Relaxed structures: Hf(0001) on HfO2(001) (tetragonal zirconia structure)

The metal film is strained to fit the substrate, and the learned potential PET-MAD placed it. DFT then relaxed the substrate's upper half and the film's two nearest planes, with the rest of the film rigid.

The interface (80 Hf and 64 O atoms), relaxed in r2SCAN+rVV10:
144
Lattice="3.5686 7.1372 0 -10.7058 7.1372 0 0 0 30.1577" pbc="T T F"
O -1.844 3.571 5.5
O 1.724 3.571 5.5
O -8.982 7.14 5.5
O -5.413 7.14 5.5
O -1.844 7.14 5.5
O 1.724 7.14 5.5
O -5.413 10.708 5.5
O -1.844 10.708 5.5
Hf -3.631 3.571 6.44
Hf -0.062 3.571 6.44
Hf -7.2 7.139 6.44
Hf -3.631 7.139 6.44
Hf -0.062 7.139 6.44
Hf 3.506 7.139 6.44
Hf -7.2 10.708 6.44
Hf -3.631 10.708 6.44
O -0.059 1.786 7.373
O -7.197 5.355 7.373
O -3.628 5.355 7.373
O -0.059 5.355 7.373
O -7.197 8.924 7.373
O -3.628 8.924 7.373
O -0.059 8.924 7.373
O -7.197 12.492 7.373
O -1.828 3.57 8.092
O 1.741 3.57 8.092
O -8.965 7.139 8.092
O -5.396 7.139 8.092
O -1.828 7.139 8.092
O 1.741 7.139 8.092
O -5.396 10.707 8.092
O -1.828 10.707 8.092
Hf -1.78 1.786 9.068
Hf -5.349 5.355 9.068
Hf -1.78 5.355 9.068
Hf 1.788 5.355 9.068
Hf -8.917 8.923 9.068
Hf -5.349 8.923 9.068
Hf -1.78 8.923 9.068
Hf -5.349 12.492 9.068
O 0 1.784 10.091
O -7.137 5.353 10.091
O -3.569 5.353 10.091
O 0 5.353 10.091
O -7.137 8.921 10.091
O -3.569 8.921 10.091
O 0 8.921 10.091
O -7.137 12.49 10.091
O -8.916 10.699 10.64
O -5.362 3.59 10.722
O -1.813 3.595 10.665
O -1.8 7.134 10.708
O 1.764 7.104 10.66
O -8.92 7.154 10.658
O -5.367 7.156 10.704
O -5.339 10.71 10.661
Hf -0.002 3.55 11.639
Hf -7.121 10.737 11.616
Hf -0.012 0.029 11.655
Hf -3.559 3.602 11.702
Hf 0.008 7.12 11.704
Hf -7.153 7.215 11.699
Hf -3.577 7.175 11.703
Hf -3.56 10.806 11.734
O -0.419 1.788 12.491
O -7.278 12.473 12.628
O -0.125 5.3 12.708
O -3.725 5.391 12.718
O -7.096 5.475 12.743
O -0.192 8.937 12.692
O -3.614 8.976 12.742
O -7.106 9.009 12.765
O 1.591 3.447 13.21
O -8.979 7.232 13.193
O -5.32 10.863 13.209
O -1.997 3.62 13.32
O -1.915 7.1 13.337
O 1.532 7.117 13.286
O -5.35 7.263 13.341
O -1.936 10.76 13.398
Hf 1.745 5.248 14.133
Hf -1.839 1.799 14.173
Hf -5.335 5.474 14.216
Hf -1.875 8.907 14.192
Hf -5.394 9.123 14.222
Hf -5.455 12.615 14.275
Hf -1.755 5.329 14.357
Hf -8.752 8.921 14.362
O 0.043 1.62 14.87
O -7.308 13.144 14.964
O 0.121 5.798 15.272
O -0.121 9.057 15.351
O -3.576 4.913 15.453
O -7.115 5.283 15.495
O -6.937 8.335 15.515
O -3.781 9.356 15.54
Hf 0.359 7.442 16.816
Hf -0.114 1.561 16.887
Hf -2.722 3.309 16.92
Hf -7.943 6.922 16.923
Hf -4.676 11.059 16.925
Hf 0.215 4.451 17
Hf -7.647 9.987 16.976
Hf -7.177 12.854 16.953
Hf -5.392 5.087 17.11
Hf -5.121 8.085 17.055
Hf -2.193 9.142 17.104
Hf -2.628 6.254 17.176
Hf -0.674 6.093 19.419
Hf 2.211 7.297 19.395
Hf -9.043 8.493 19.41
Hf -6.058 9.722 19.437
Hf -0.994 3.131 19.48
Hf 1.969 4.334 19.489
Hf -6.36 6.72 19.456
Hf -0.362 9.028 19.454
Hf -3.084 10.838 19.461
Hf -5.679 12.66 19.489
Hf -3.686 4.851 19.558
Hf -3.413 7.878 19.55
Hf 0.015 1.524 22.086
Hf -2.661 3.308 22.086
Hf 0.312 4.498 22.086
Hf -5.338 5.093 22.086
Hf -2.364 6.282 22.086
Hf -8.014 6.877 22.086
Hf 0.61 7.472 22.086
Hf -5.041 8.066 22.086
Hf -2.067 9.256 22.086
Hf -7.717 9.851 22.086
Hf -4.743 11.04 22.086
Hf -7.42 12.825 22.086
Hf -0.778 3.11 24.599
Hf -3.454 4.894 24.599
Hf -0.481 6.084 24.599
Hf -6.131 6.679 24.599
Hf 2.493 7.273 24.599
Hf -3.157 7.868 24.599
Hf -8.807 8.463 24.599
Hf -0.183 9.058 24.599
Hf -5.834 9.652 24.599
Hf -2.86 10.842 24.599
Hf -8.51 11.437 24.599
Hf -5.536 12.626 24.599

The substrate's slab alone (32 Hf and 64 O atoms), relaxed in r2SCAN+rVV10:
96
Lattice="3.5686 7.1372 0 -10.7058 7.1372 0 0 0 30.1577" pbc="T T F"
O -1.844 3.571 5.5
O 1.724 3.571 5.5
O -8.982 7.14 5.5
O -5.413 7.14 5.5
O -1.844 7.14 5.5
O 1.724 7.14 5.5
O -5.413 10.708 5.5
O -1.844 10.708 5.5
Hf -3.631 3.571 6.44
Hf -0.062 3.571 6.44
Hf -7.2 7.139 6.44
Hf -3.631 7.139 6.44
Hf -0.062 7.139 6.44
Hf 3.506 7.139 6.44
Hf -7.2 10.708 6.44
Hf -3.631 10.708 6.44
O -0.059 1.786 7.373
O -7.197 5.355 7.373
O -3.628 5.355 7.373
O -0.059 5.355 7.373
O -7.197 8.924 7.373
O -3.628 8.924 7.373
O -0.059 8.924 7.373
O -7.197 12.492 7.373
O -1.828 3.57 8.092
O 1.741 3.57 8.092
O -8.965 7.139 8.092
O -5.396 7.139 8.092
O -1.828 7.139 8.092
O 1.741 7.139 8.092
O -5.396 10.707 8.092
O -1.828 10.707 8.092
Hf -1.78 1.786 9.068
Hf -5.349 5.355 9.068
Hf -1.78 5.355 9.068
Hf 1.788 5.355 9.068
Hf -8.917 8.923 9.068
Hf -5.349 8.923 9.068
Hf -1.78 8.923 9.068
Hf -5.349 12.492 9.068
O 0 1.784 10.091
O -7.137 5.353 10.091
O -3.569 5.353 10.091
O 0 5.353 10.091
O -7.137 8.921 10.091
O -3.569 8.921 10.091
O 0 8.921 10.091
O -7.137 12.49 10.091
O -1.8 3.565 10.712
O 1.77 3.565 10.712
O -8.936 7.14 10.715
O -5.368 7.141 10.714
O -1.799 7.138 10.711
O 1.769 7.138 10.714
O -5.367 10.704 10.711
O -1.802 10.7 10.716
Hf -3.564 3.572 11.693
Hf 0.005 3.573 11.692
Hf -7.131 7.133 11.697
Hf -3.562 7.127 11.691
Hf 0.005 7.126 11.695
Hf -7.13 10.714 11.691
Hf -3.566 10.71 11.699
Hf -7.132 14.268 11.696
O -0.179 1.783 12.634
O -0.378 5.35 12.621
O -7.506 5.353 12.624
O -3.956 5.351 12.62
O -7.311 8.926 12.632
O -3.738 8.915 12.632
O -0.166 8.918 12.635
O -7.515 12.489 12.624
O -2.14 3.574 13.47
O 1.429 3.569 13.467
O -9.268 7.135 13.468
O -5.711 7.138 13.471
O -2.134 7.13 13.466
O 1.435 7.128 13.473
O -5.689 10.706 13.46
O -2.138 10.704 13.475
Hf -2.436 1.783 14.379
Hf 1.815 5.348 14.358
Hf -5.325 5.353 14.355
Hf -1.757 5.351 14.359
Hf -9.578 8.921 14.383
Hf -6.007 8.922 14.381
Hf -2.435 8.916 14.385
Hf -5.319 12.487 14.357
O -0.623 1.781 15.301
O -0.008 5.344 15.286
O -7.145 5.356 15.289
O -3.578 5.357 15.28
O -7.761 8.932 15.299
O -4.187 8.916 15.302
O -0.618 8.913 15.3
O -7.141 12.473 15.285

The substrate's slab alone (32 Hf and 64 O atoms), relaxed in r2SCAN+rVV10:
96
Lattice="3.5686 7.1372 0 -10.7058 7.1372 0 0 0 30.1577" pbc="T T F"
O -1.844 3.571 5.5
O 1.724 3.571 5.5
O -8.982 7.14 5.5
O -5.413 7.14 5.5
O -1.844 7.14 5.5
O 1.724 7.14 5.5
O -5.413 10.708 5.5
O -1.844 10.708 5.5
Hf -3.631 3.571 6.44
Hf -0.062 3.571 6.44
Hf -7.2 7.139 6.44
Hf -3.631 7.139 6.44
Hf -0.062 7.139 6.44
Hf 3.506 7.139 6.44
Hf -7.2 10.708 6.44
Hf -3.631 10.708 6.44
O -0.059 1.786 7.373
O -7.197 5.355 7.373
O -3.628 5.355 7.373
O -0.059 5.355 7.373
O -7.197 8.924 7.373
O -3.628 8.924 7.373
O -0.059 8.924 7.373
O -7.197 12.492 7.373
O -1.828 3.57 8.092
O 1.741 3.57 8.092
O -8.965 7.139 8.092
O -5.396 7.139 8.092
O -1.828 7.139 8.092
O 1.741 7.139 8.092
O -5.396 10.707 8.092
O -1.828 10.707 8.092
Hf -1.78 1.786 9.068
Hf -5.349 5.355 9.068
Hf -1.78 5.355 9.068
Hf 1.788 5.355 9.068
Hf -8.917 8.923 9.068
Hf -5.349 8.923 9.068
Hf -1.78 8.923 9.068
Hf -5.349 12.492 9.068
O 0 1.784 10.091
O -7.137 5.353 10.091
O -3.569 5.353 10.091
O 0 5.353 10.091
O -7.137 8.921 10.091
O -3.569 8.921 10.091
O 0 8.921 10.091
O -7.137 12.49 10.091
O -1.785 3.568 10.707
O 1.784 3.568 10.707
O -8.922 7.136 10.707
O -5.353 7.136 10.707
O -1.785 7.136 10.707
O 1.784 7.136 10.707
O -5.353 10.705 10.707
O -1.785 10.705 10.707
Hf -3.566 3.564 11.695
Hf 0.002 3.564 11.695
Hf -7.135 7.133 11.695
Hf -3.566 7.133 11.695
Hf 0.002 7.133 11.695
Hf -7.135 10.701 11.695
Hf -3.566 10.701 11.695
Hf -7.135 14.27 11.695
O -0.025 1.78 12.659
O -7.162 5.348 12.659
O -3.594 5.348 12.659
O -0.025 5.348 12.659
O -7.162 8.917 12.659
O -3.594 8.917 12.659
O -0.025 8.917 12.659
O -7.162 12.486 12.659
O -1.824 3.564 13.403
O 1.744 3.564 13.403
O -8.962 7.132 13.403
O -5.393 7.132 13.403
O -1.824 7.132 13.403
O 1.744 7.132 13.403
O -5.393 10.701 13.403
O -1.825 10.701 13.403
Hf -1.835 1.779 14.329
Hf -5.404 5.348 14.329
Hf -1.835 5.348 14.329
Hf 1.733 5.348 14.329
Hf -8.973 8.917 14.329
Hf -5.404 8.917 14.329
Hf -1.835 8.917 14.329
Hf -5.404 12.485 14.329
O -0.048 1.78 15.264
O -7.185 5.348 15.264
O -3.616 5.348 15.264
O -0.048 5.348 15.264
O -7.185 8.917 15.264
O -3.616 8.917 15.264
O -0.048 8.917 15.264
O -7.185 12.485 15.264

The strained film alone (48 Hf atoms), relaxed in r2SCAN+rVV10:
48
Lattice="3.5686 7.1372 0 -10.7058 7.1372 0 0 0 30.1577" pbc="T T F"
Hf -0.654 1.617 17.44
Hf -3.331 3.401 17.44
Hf -0.357 4.591 17.44
Hf -6.007 5.186 17.44
Hf 2.617 5.78 17.44
Hf -3.033 6.375 17.44
Hf -8.684 6.97 17.44
Hf -0.059 7.565 17.44
Hf -5.71 8.159 17.44
Hf -2.736 9.349 17.44
Hf -8.386 9.944 17.44
Hf -5.412 11.133 17.44
Hf -1.578 3.207 19.824
Hf 1.395 4.397 19.824
Hf -4.255 4.992 19.824
Hf -1.281 6.181 19.824
Hf -6.931 6.776 19.824
Hf 1.693 7.371 19.824
Hf -3.957 7.965 19.824
Hf -9.608 8.56 19.824
Hf -0.984 9.155 19.824
Hf -6.634 9.75 19.824
Hf -3.66 10.939 19.824
Hf -6.336 12.724 19.824
Hf -0.552 1.605 22.473
Hf -3.229 3.389 22.473
Hf -0.255 4.579 22.473
Hf -5.905 5.174 22.473
Hf 2.719 5.768 22.473
Hf -2.931 6.363 22.473
Hf -8.581 6.958 22.473
Hf 0.043 7.553 22.473
Hf -5.608 8.148 22.473
Hf -2.634 9.337 22.473
Hf -8.284 9.932 22.473
Hf -5.31 11.121 22.473
Hf -1.345 3.191 24.987
Hf 1.629 4.381 24.987
Hf -4.022 4.975 24.987
Hf -1.048 6.165 24.987
Hf -6.698 6.76 24.987
Hf 1.926 7.354 24.987
Hf -3.724 7.949 24.987
Hf -9.374 8.544 24.987
Hf -0.75 9.139 24.987
Hf -6.401 9.733 24.987
Hf -3.427 10.923 24.987
Hf -6.103 12.707 24.987
